Relaxed structures: R-3c InF3(10-14) on Ia-3 Y2O3(110)

2 cells of InF3(10-14) on 1 of Y2O3(110), with [12-3-1] along [1-1-1]; the film is strained by +4.1% and −2.4% in the plane and −1.5% along its normal. The learned potential PET-MAD placed the film on the substrate, for up to three pairs of terminations. DFT then relaxed up to 6 Å on each side of the interface, with the rest of the substrate held and the rest of the film rigid, and the same atoms of each slab alone.

The strained slab of R-3c InF3(10-14) alone (84 F and 28 In atoms), relaxed in r2SCAN+rVV10:
112
Lattice="9.167 0 0 -3.0557 8.6428 0 0 0 33.6" pbc="T T F"
F 6.702 0.667 6.93
F 4.787 4.7 7.071
F 1.544 0.398 7.197
F -0.352 5.903 7.538
F 2.393 4.061 8.378
In -1.46 7.619 8.525
In 7.614 1.117 8.573
In 4.485 3.529 8.573
F 6.455 2.871 8.704
In 1.308 5.752 8.7
F 5.634 8.002 8.77
F 0.643 7.685 8.973
F 3.931 1.779 9.475
F -0.087 2.246 9.494
F 3.033 6.522 9.525
F -1.961 5.913 9.598
F 6.628 0.576 10.329
F 1.708 0.064 10.361
F 4.75 4.498 10.377
F 0.546 4.943 10.42
In 3.27 0.987 11.329
F 2.214 2.772 11.372
In 0.195 3.128 11.382
F 7.35 3.537 11.409
In 6.353 5.343 11.395
In 3.299 7.465 11.387
F 5.319 7.119 11.471
F 1.286 7.879 11.507
F -0.193 1.322 12.309
F 4.812 1.981 12.316
F 2.883 5.657 12.319
F -1.226 6.268 12.346
F 2.444 0.409 13.186
F 0.507 4.121 13.195
F 5.499 4.73 13.186
F 3.563 8.442 13.195
F 7.158 2.541 14.148
F 1.046 6.862 14.148
In 8.197 0.763 14.152
In 5.14 2.923 14.155
F 3.123 3.308 14.163
In 2.085 5.085 14.152
In -0.972 7.245 14.155
F 6.178 7.629 14.163
F 4.779 1.11 15.115
F 0.605 1.728 15.112
F -1.332 5.431 15.115
F 3.661 6.049 15.112
F 7.4 0.145 15.979
F 5.464 3.857 15.988
F 1.289 4.467 15.979
F -0.648 8.179 15.988
In 3.986 0.499 16.945
F 2.947 2.277 16.941
In 0.929 2.659 16.948
In 7.042 4.821 16.945
F 6.003 6.599 16.941
In 3.985 6.981 16.948
F 8.079 3.044 16.956
F 1.968 7.366 16.956
F 0.569 0.846 17.907
F 5.561 1.464 17.905
F 3.624 5.168 17.907
F -0.55 5.785 17.905
F 1.253 3.593 18.78
F 6.245 4.203 18.772
F 4.309 7.915 18.78
F 0.134 8.524 18.772
In 8.943 0.236 19.738
F 7.904 2.014 19.733
In 5.886 2.396 19.74
F 3.869 2.78 19.749
In 2.831 4.557 19.738
F 1.792 6.335 19.733
In -0.226 6.717 19.74
F -2.243 7.102 19.749
F 5.525 0.583 20.7
F 1.351 1.2 20.697
F -0.586 4.904 20.7
F 4.407 5.522 20.697
F 6.169 3.334 21.579
F 2.053 3.985 21.583
F 0.058 7.656 21.579
F 5.109 8.307 21.583
F 3.674 1.778 22.478
In 1.647 2.186 22.515
F -0.379 2.53 22.492
In -1.433 4.308 22.517
F 6.73 6.1 22.478
In 4.702 6.507 22.515
F 2.677 6.851 22.492
In 1.623 8.629 22.517
F 1.407 0.361 23.469
F 6.314 0.827 23.469
F 4.462 4.682 23.469
F 0.202 5.148 23.469
F 1.998 3.114 24.38
F 6.982 3.67 24.388
F 5.053 7.435 24.38
F 0.871 7.991 24.388
F -0.493 1.54 25.127
F 4.566 2.214 25.113
F 2.563 5.861 25.127
F -1.545 6.535 25.113
In 6.601 1.843 25.263
In 3.596 4.069 25.258
In 0.49 6.164 25.263
In -2.516 8.39 25.258
F 6.643 0.596 26.749
F 0.532 4.917 26.749
F 1.725 0.098 26.753
F 4.781 4.42 26.753

The interface (84 F, 28 In, 60 O and 40 Y atoms), relaxed in r2SCAN+rVV10:
212
Lattice="9.167 0 0 -3.0557 8.6428 0 0 0 50.4" pbc="T T F"
O 0.858 4.26 6.611
O 3.828 2.338 6.674
Y 4.315 0.217 6.8
O 6.652 5.924 6.83
O 2.449 6.985 6.872
Y 1.542 2.227 6.979
Y 4.61 6.529 7.007
O 2.268 0.02 7.219
O -0.659 1.963 7.182
Y -1.24 4.171 7.154
Y 1.724 5.346 8.321
O 5.252 0.819 8.62
O 4.039 5.229 8.598
Y -1.715 7.266 8.631
O 5.252 7.834 8.555
Y 4.409 2.998 8.71
O 2.087 3.108 8.897
O 6.603 3.384 8.852
O -0.465 5.402 8.854
Y 7.477 1.26 8.958
O 2.057 6.441 10.342
O -0.732 8.544 10.267
Y 4.379 6.633 10.388
O -0.462 2.312 10.534
Y 4.58 0.002 10.62
Y -1.515 4.332 10.606
O 6.586 6.342 10.668
Y 1.736 2.026 10.837
O 4.054 2.213 10.838
O 6.852 0.077 10.93
Y -1.329 7.422 12.227
O 6.584 3.242 12.306
O 4.05 5.587 12.315
O -0.473 5.26 12.388
Y 7.838 1.361 12.47
Y 1.726 5.683 12.47
O 0.862 0.806 12.634
O 2.061 3.468 12.553
O 0.861 7.841 12.626
Y 4.385 3.381 12.714
O 3.917 8.638 14.022
Y 7.441 4.462 14.098
O -2.329 6.713 14.104
O 3.783 1.839 14.26
Y 1.528 2.161 14.342
Y 4.583 6.482 14.342
O -0.727 2.482 14.423
O 2.329 6.251 14.579
Y 1.726 8.502 14.585
O 5.25 4.326 14.661
Y 7.838 0.94 15.97
O 2.194 3.515 16.049
O 0.994 0.853 16.13
O -0.862 5.123 16.057
Y 4.385 2.96 16.213
Y -1.726 7.282 16.213
O 0.473 7.704 16.295
O 5.638 1.08 16.377
O 5.117 7.377 16.368
Y 1.329 5.542 16.456
O 8.173 2.119 17.846
Y 1.329 2.301 17.841
O 5.385 4.231 17.765
O 2.583 6.624 18.003
Y 4.583 0 18.084
Y -1.528 4.321 18.084
O 3.529 2.018 18.165
Y 4.782 6.342 18.327
O -2.061 6.524 18.322
O 0.727 4.412 18.403
Y 4.756 3.094 19.735
O 0.998 1.278 19.835
O 0.49 7.57 19.775
O 5.631 0.944 19.892
Y 1.712 5.681 19.95
Y 7.829 1.366 19.959
O 5.116 7.8 20.014
O 6.95 3.551 20.102
O 3.898 5.125 20.105
Y -1.702 7.714 20.172
Y 4.449 0.149 21.645
O 0.839 4.281 21.558
O 3.821 2.389 21.67
O 6.818 6.229 21.779
Y 4.527 6.507 21.789
Y 1.501 2.072 21.938
O 2.279 6.775 21.865
Y -1.359 4.197 22.031
O 8.327 1.915 22.052
O -0.761 8.584 22.083
Y 1.641 5.19 23.434
O 3.957 5.167 23.478
O 5.114 7.723 23.609
O 5.327 0.865 23.743
O 6.671 3.376 23.72
Y -1.771 7.428 23.651
Y 4.442 3.037 23.78
F 0.73 1.009 23.888
O 2.167 3.075 23.864
O -0.569 5.507 23.937
Y 7.607 1.253 24.111
F 2.305 6.875 24.65
F -0.403 8.593 25.103
F -0.241 2.958 25.193
In 4.396 6.425 25.169
In 7.37 4.462 25.404
In 4.725 0.053 25.626
In 1.653 2.089 25.649
F 6.545 6.499 25.576
F 3.828 2.059 25.741
F 5.177 4.426 25.654
F 3.795 8.477 25.836
F 0.141 0.403 26.176
F 6.802 2.485 26.345
F 2.366 4.051 26.383
F 1.046 6.952 26.631
F -1.091 5.106 27.233
F 3.82 6.157 27.173
F 4.871 0.795 27.568
F 1.2 2.009 27.663
F -0.912 8.138 28.087
In 0.236 0.192 28.281
In 6.232 2.168 28.339
F 5.218 3.947 28.27
In 3.216 4.449 28.277
F 7.411 0.481 28.42
In 0.159 6.411 28.358
F 1.228 4.7 28.653
F 7.804 3.167 29.289
F 5.934 6.997 29.258
F 3.021 2.655 29.366
F 1.705 7.411 29.364
F 5.464 1.633 30.15
F -0.647 5.954 30.15
F 0.472 1.024 30.158
F 3.528 5.345 30.158
F 3.087 0.21 31.127
In 2.05 1.987 31.115
F 1.011 3.765 31.111
In -1.007 4.147 31.118
F 6.143 4.532 31.127
In 5.106 6.308 31.115
F 4.067 8.086 31.111
In 2.049 8.468 31.118
F 7.8 2.334 32.078
F 3.626 2.952 32.075
F 1.689 6.655 32.078
F -2.486 7.273 32.075
F 1.254 1.369 32.942
F 4.309 5.691 32.942
F 5.429 0.76 32.951
F -0.683 5.081 32.951
In 7.006 1.723 33.908
F 5.968 3.501 33.904
In 3.95 3.883 33.911
F 1.933 4.268 33.919
In 0.895 6.045 33.908
F -0.144 7.822 33.904
In -2.162 8.204 33.911
F 4.988 8.589 33.919
F 3.589 2.07 34.871
F -0.585 2.688 34.868
F 6.645 6.392 34.871
F 2.471 7.009 34.868
F 1.218 0.496 35.743
F 6.21 1.105 35.735
F 4.274 4.817 35.743
F 0.099 5.427 35.735
In 2.796 1.459 36.701
F 1.757 3.237 36.697
In -0.261 3.619 36.703
F 6.889 4.004 36.712
In 5.852 5.781 36.701
F 4.813 7.559 36.697
In 2.795 7.941 36.703
F 0.778 8.326 36.712
F -0.621 1.806 37.663
F 4.372 2.424 37.661
F 2.434 6.128 37.663
F -1.74 6.745 37.661
F 6.134 0.237 38.542
F 2.018 0.888 38.546
F 0.022 4.558 38.542
F 5.074 5.209 38.546
F 6.695 3.002 39.441
F 0.583 7.324 39.441
In 7.699 1.21 39.481
In 4.667 3.409 39.478
F 2.642 3.754 39.455
In 1.588 5.532 39.481
In -1.444 7.731 39.478
F 5.697 8.075 39.455
F 4.427 1.585 40.432
F 0.167 2.05 40.432
F -1.684 5.906 40.432
F 3.223 6.372 40.432
F 1.963 0.016 41.343
F 5.018 4.338 41.343
F 6.947 0.572 41.351
F 0.836 4.894 41.351
F 2.527 2.764 42.09
F 7.587 3.438 42.077
F 5.583 7.085 42.09
F 1.475 7.759 42.077
In 3.561 0.971 42.221
In 0.455 3.067 42.227
In 6.616 5.293 42.221
In 3.51 7.388 42.227
F 4.746 1.322 43.716
F 0.497 1.82 43.712
F -1.366 5.643 43.716
F 3.552 6.141 43.712
